Relaxed structures: Cs2PtP2

One point defect at a time was put into Cs2PtP2: P vacancy; Cs vacancy (14-fold site); He interstitial. The perfect cell has 30 atoms. Its lattice was held, and the atoms relaxed.

Cs2PtP2 (Cmcm), relaxed in PBEsol:
{"group": "Cmcm", "cell": {"a": 6.704, "b": 14.784, "c": 6.217}, "sites": [["Cs", "4c", 0, 0.211, 0.75], ["Cs", "4c", 0, 0.4198, 0.25], ["P", "8g", 0.1632, 0.0987, 0.25], ["Pt", "4a", 0, 0, 0]]}

A neutral P vacancy in Cs2PtP2 (Cmcm), 30-atom cell, relaxed in r2SCAN:
29
Lattice="-6.8624 0 6.3476 3.4312 -7.4228 6.3476 3.4312 7.4228 6.3476" pbc="T T T"
Pt -0.058 -0.101 3.258
Cs -3.471 -1.189 4.764
P 1.026 1.447 4.785
P -1.126 1.461 4.802
Cs -0.019 -3.159 4.897
Pt -0.049 0.035 6.395
Cs 3.392 -4.373 7.934
Cs -3.521 1.164 7.946
Cs 3.394 1.216 7.935
P 3.397 5.796 7.936
P -1.153 -1.413 7.973
P 1.027 -1.43 7.972
Cs 0.145 3.261 7.956
Pt -0.052 0.042 9.536
Cs 3.375 -1.2 11.033
Cs -3.489 4.264 10.974
P -2.384 -5.962 11.064
Cs -0.04 -3.156 11.107
P 5.758 1.44 11.085
P -1.128 1.492 11.111
P 1.05 1.493 11.108
Cs -3.456 -1.196 11.18
Pt -3.446 7.319 12.613
Pt -0.026 0.04 12.681
P -1.104 -1.434 14.243
P 1.076 -1.416 14.243
Cs 3.446 1.156 14.271
Cs -0.22 3.26 14.263
Pt -0.03 0.033 15.82

A neutral P vacancy in Cs2PtP2 (Cmcm), 30-atom cell, relaxed in PBEsol:
29
Lattice="-6.7043 0 6.2174 3.3522 -7.3918 6.2174 3.3522 7.3918 6.2174" pbc="T T T"
Pt -0.06 -0.108 3.166
Cs -3.389 -1.174 4.664
P -1.133 1.463 4.682
P 1.027 1.456 4.661
Cs -0.014 -3.145 4.809
Pt -0.042 0.033 6.252
Cs 3.314 -4.355 7.771
P -1.15 -1.429 7.806
P 1.037 -1.441 7.807
Cs -3.425 1.154 7.775
Cs 3.315 1.198 7.772
Cs 0.146 3.239 7.78
P 3.315 5.706 7.772
Pt -0.047 0.046 9.338
Cs -3.413 4.246 10.735
Cs 3.301 -1.164 10.815
P -2.295 -5.931 10.861
Cs -0.039 -3.135 10.88
Cs -3.377 -1.162 10.944
P -1.13 1.514 10.882
P 1.056 1.513 10.88
P 5.601 1.455 10.882
Pt -0.028 0.045 12.423
Pt -3.368 7.284 12.378
P -1.113 -1.443 13.953
P 1.074 -1.431 13.955
Cs 3.351 1.15 13.986
Cs -0.22 3.238 13.982
Pt -0.033 0.031 15.509

A neutral Cs vacancy (14-fold site) in Cs2PtP2 (Cmcm), 30-atom cell, spin-polarized, relaxed in r2SCAN:
{"group": "C2", "cell": {"a": 14.431, "b": 14.846, "c": 9.348, "beta": 104.37}, "sites": [["Cs", "2a", 0, 0.338, 0], ["Cs", "2a", 0, 0.9599, 0], ["Cs", "2b", 0, 0.0359, 0.5], ["Cs", "4c", 0.1471, 0.8165, 0.3589], ["Cs", "4c", 0.1529, 0.5449, 0.802], ["Cs", "4c", 0.1632, 0.4658, 0.3421], ["Cs", "4c", 0.1706, 0.165, 0.834], ["P", "4c", 0.0495, 0.6558, 0.1074], ["P", "4c", 0.0543, 0.3461, 0.6045], ["P", "4c", 0.1065, 0.1537, 0.2183], ["P", "4c", 0.1211, 0.8471, 0.7364], ["P", "4c", 0.2143, 0.1516, 0.4266], ["P", "4c", 0.2256, 0.8521, 0.9483], ["Pt", "4c", 0.0797, 0.2472, 0.4144], ["Pt", "4c", 0.0918, 0.7511, 0.9286], ["Pt", "4c", 0.2411, 0.2513, 0.2349]]}

A neutral Cs vacancy (14-fold site) in Cs2PtP2 (Cmcm), 30-atom cell, spin-polarized, relaxed in PBEsol:
{"group": "C2", "cell": {"a": 14.127, "b": 14.784, "c": 9.144, "beta": 104.51}, "sites": [["Cs", "2a", 0, 0.3373, 0], ["Cs", "2a", 0, 0.9597, 0], ["Cs", "2b", 0, 0.0367, 0.5], ["Cs", "4c", 0.1479, 0.8152, 0.3574], ["Cs", "4c", 0.1536, 0.5455, 0.8034], ["Cs", "4c", 0.1648, 0.4652, 0.3415], ["Cs", "4c", 0.1704, 0.1679, 0.8332], ["P", "4c", 0.0513, 0.6524, 0.1104], ["P", "4c", 0.0563, 0.3487, 0.6069], ["P", "4c", 0.1042, 0.1518, 0.2143], ["P", "4c", 0.1188, 0.8477, 0.7321], ["P", "4c", 0.2149, 0.1497, 0.429], ["P", "4c", 0.2258, 0.8533, 0.9505], ["Pt", "4c", 0.0792, 0.2483, 0.4123], ["Pt", "4c", 0.0897, 0.7512, 0.9271], ["Pt", "4c", 0.2409, 0.2514, 0.2357]]}

A neutral He interstitial in Cs2PtP2 (Cmcm), 30-atom cell, relaxed in r2SCAN:
31
Lattice="-6.8624 0 6.3476 3.4312 -7.4228 6.3476 3.4312 7.4228 6.3476" pbc="T T T"
Pt -0.004 -0.02 0.059
Pt -0.038 -0.118 3.178
Cs 0.031 -3.174 4.788
P -1.059 1.295 4.812
P 1.12 1.295 4.762
Pt 0.099 -0.117 6.397
P -5.903 -1.623 7.916
Cs 3.392 1.402 7.898
Cs -0.157 3.112 7.854
He -3.41 3.39 7.943
P 2.225 5.957 7.911
Cs 0.099 -6.026 8.026
P -0.898 -1.622 8.008
P 1.268 -1.463 8.012
Cs -3.401 0.658 7.965
Cs 3.647 -4.311 8.069
Pt 0.066 -0.018 9.518
P -1.131 1.471 10.994
P 1.045 1.58 11.014
Cs -3.515 4.319 11.037
Cs -0.026 6.101 10.957
Cs 3.462 -0.983 11.135
Cs 0.145 -3.104 11.229
P -2.238 -5.953 11.279
Cs -3.344 -1.322 11.317
P 5.88 1.581 11.259
Pt -0.003 0.183 12.671
P -1.059 -1.185 14.325
P 1.116 -1.189 14.296
Cs 0.031 3.191 14.309
Pt 0.064 0.185 15.948

A neutral He interstitial in Cs2PtP2 (Cmcm), 30-atom cell, relaxed in PBEsol:
31
Lattice="-6.7043 0 6.2174 3.3522 -7.3918 6.2174 3.3522 7.3918 6.2174" pbc="T T T"
Pt -0.005 -0.014 0.055
Pt -0.03 -0.1 3.12
Cs 0.029 -3.145 4.689
P -1.064 1.34 4.713
P 1.124 1.339 4.665
Pt 0.089 -0.099 6.259
Cs -0.124 3.096 7.711
Cs 0.078 -6.048 7.842
P -5.733 -1.62 7.76
P -0.913 -1.619 7.836
P 1.262 -1.469 7.839
Cs -3.323 0.677 7.801
Cs 3.333 1.346 7.753
He -3.326 3.365 7.784
P 2.149 5.922 7.756
Cs 3.534 -4.296 7.887
Pt 0.065 -0.014 9.324
P -1.126 1.482 10.782
P 1.06 1.58 10.802
Cs -3.421 4.302 10.833
Cs -0.02 6.121 10.757
Cs 3.383 -0.992 10.907
P -2.167 -5.908 11.034
Cs 0.13 -3.09 10.977
P 5.704 1.583 11.013
Cs -3.273 -1.274 11.06
Pt 0.004 0.163 12.422
P -1.063 -1.241 14.029
P 1.12 -1.242 14.006
Cs 0.03 3.167 14.015
Pt 0.055 0.165 15.611
